Relaxed point defects in C7Ta3Y4 (R-3m)

Each is one defect in a periodic cell, named by the atoms that it adds and removes. Nearby atoms may have rearranged, and its site needn't be the most stable one. Unless it was free, the lattice is the bulk crystal's, which may come from another functional.

O in place of one C atom (C48OTa21Y28, net moment 1.4 μB), relaxed in r2SCAN:
98
Lattice="-6.6522 -5.761 0 -1.6631 8.6415 0 -19.9566 -3.8407 -19.8155" pbc="T T T"
C -24.973 -0.977 -19.812
C -21.582 -0.975 -19.812
C -23.281 1.96 -19.812
Y -23.272 -7.673 -18.288
Y -24.943 -4.8 -18.308
Y -21.601 -4.788 -18.311
Y -23.29 -1.916 -18.288
Y -19.952 -1.939 -18.311
Y -21.615 0.951 -18.289
Y -19.971 3.85 -18.312
C -23.278 -5.759 -16.685
C -19.954 -5.75 -16.694
C -21.608 -2.883 -16.694
C -18.298 -2.885 -16.694
C -23.28 0.002 -16.676
C -19.954 0 -16.685
C -18.292 2.883 -16.685
Ta -21.626 -6.716 -15.491
Ta -19.955 -3.84 -15.496
Ta -16.629 -3.849 -15.491
Ta -21.61 -0.954 -15.491
Ta -18.289 -0.954 -15.498
Ta -19.951 1.916 -15.498
Ta -16.635 1.92 -15.498
C -21.617 -4.801 -14.277
C -18.289 -4.798 -14.277
C -19.956 -1.918 -14.277
C -16.628 -1.917 -14.28
C -21.615 0.961 -14.28
C -18.291 0.962 -14.282
C -16.629 3.841 -14.281
Y -16.63 -5.76 -12.699
Y -18.291 -2.878 -12.702
Y -14.965 -2.879 -12.698
Y -19.954 0 -12.699
Y -16.628 0.003 -12.699
Y -13.301 0.001 -12.702
Y -14.966 2.881 -12.702
C -16.628 -3.84 -11.111
C -13.302 -3.838 -11.111
C -18.291 -0.959 -11.111
C -14.966 -0.959 -11.111
C -11.639 -0.959 -11.111
C -16.628 1.922 -11.111
C -13.302 1.922 -11.111
Ta -16.629 -7.68 -9.907
Ta -14.967 -4.798 -9.907
Ta -16.627 -1.919 -9.907
Ta -13.303 -1.921 -9.907
Ta -14.965 0.963 -9.907
Ta -11.641 0.961 -9.907
Ta -13.301 3.84 -9.907
C -14.965 -2.879 -8.703
C -11.639 -2.879 -8.703
C -16.629 0.001 -8.703
C -13.302 0.002 -8.703
C -9.976 0.001 -8.703
C -14.965 2.881 -8.703
C -11.64 2.882 -8.703
Y -13.301 -3.839 -7.112
Y -14.966 -0.958 -7.112
Y -11.64 -0.96 -7.115
Y -8.314 -0.958 -7.115
Y -13.302 1.922 -7.116
Y -9.976 1.921 -7.112
Y -11.638 4.802 -7.115
C -11.637 -4.797 -5.533
C -9.976 -1.918 -5.532
C -6.652 -1.918 -5.533
C -11.638 0.96 -5.533
C -8.311 0.961 -5.536
C -9.977 3.841 -5.536
C -6.649 3.845 -5.536
Ta -11.633 -2.879 -4.316
Ta -8.317 -2.875 -4.316
Ta -9.979 -0.005 -4.316
Ta -6.658 -0.004 -4.322
Ta -11.641 2.89 -4.323
Ta -8.314 2.881 -4.318
Ta -6.642 5.758 -4.323
C -9.974 -3.84 -3.128
C -8.312 -0.956 -3.128
C -4.986 -0.958 -3.137
C -9.967 1.928 -3.119
C -6.658 1.926 -3.119
C -8.311 4.793 -3.119
C -4.988 4.802 -3.128
Y -8.294 -4.808 -1.503
Y -6.652 -1.909 -1.526
Y -8.314 0.981 -1.502
Y -4.976 0.958 -1.525
Y -6.665 3.831 -1.503
Y -3.323 3.842 -1.506
Y -4.994 6.716 -1.525
C -4.984 -2.916 -0.002
C -6.68 0.019 -0.002
C -3.29 0.023 -0.002
O -8.31 2.883 0.002
